Relaxed structures: F-43m CdSe(110) on Fd-3m La2Zr2O7(110)

3 cells of CdSe(110) on 1 of La2Zr2O7(110), with [1-1-2] along [1-10]; the film is strained by +1.9% and +1.9% in the plane and −1.8% along its normal. The learned potential PET-MAD placed the film on the substrate, for up to three pairs of terminations. DFT then relaxed up to 6 Å on each side of the interface, with the rest of the substrate held and the rest of the film rigid, and the same atoms of each slab alone.

The strained slab of F-43m CdSe(110) alone (33 Cd and 33 Se atoms), relaxed in r2SCAN+rVV10:
66
Lattice="7.6252 0 0 0 10.7837 0 0 0 34.56" pbc="T T F"
Se 3.52 1.652 6.53
Se 6.063 5.245 6.528
Se 0.98 8.839 6.526
Cd 1.285 0.535 7.238
Cd 3.825 4.132 7.234
Cd 6.37 7.724 7.231
Cd 4.729 0.8 8.696
Cd 7.269 4.397 8.698
Cd 2.187 7.99 8.697
Se 7.229 1.728 8.839
Se 2.146 5.322 8.837
Se 4.688 8.914 8.836
Se 3.43 1.721 10.884
Se 5.972 5.316 10.885
Se 0.888 8.91 10.885
Cd 0.925 0.797 10.968
Cd 3.466 4.393 10.967
Cd 6.009 7.988 10.967
Cd 4.702 0.821 13.036
Se 7.208 1.744 13.035
Cd 7.244 4.415 13.036
Se 2.124 5.338 13.035
Cd 2.161 8.01 13.036
Se 4.666 8.933 13.035
Cd 0.89 0.821 15.158
Se 3.395 1.744 15.157
Cd 3.431 4.415 15.158
Se 5.937 5.338 15.157
Cd 5.973 8.01 15.158
Se 0.853 8.933 15.157
Cd 4.702 0.821 17.28
Se 7.208 1.744 17.279
Cd 7.244 4.415 17.28
Se 2.124 5.338 17.279
Cd 2.161 8.01 17.28
Se 4.666 8.933 17.279
Cd 0.89 0.821 19.401
Se 3.395 1.744 19.4
Cd 3.431 4.415 19.401
Se 5.937 5.338 19.4
Cd 5.973 8.01 19.401
Se 0.853 8.933 19.4
Cd 4.702 0.821 21.523
Se 7.208 1.744 21.522
Cd 7.244 4.415 21.523
Se 2.124 5.338 21.522
Cd 2.161 8.01 21.523
Se 4.666 8.933 21.522
Cd 0.923 0.8 23.591
Cd 3.465 4.395 23.591
Cd 6.006 7.989 23.591
Se 3.429 1.722 23.671
Se 5.971 5.317 23.671
Se 0.887 8.911 23.671
Se 7.229 1.728 25.724
Se 2.145 5.322 25.724
Se 4.687 8.917 25.724
Cd 4.726 0.804 25.863
Cd 7.268 4.398 25.863
Cd 2.184 7.993 25.863
Cd 1.284 0.539 27.328
Cd 3.825 4.134 27.328
Cd 6.367 7.728 27.328
Se 3.522 1.652 28.034
Se 6.064 5.246 28.034
Se 0.981 8.841 28.034
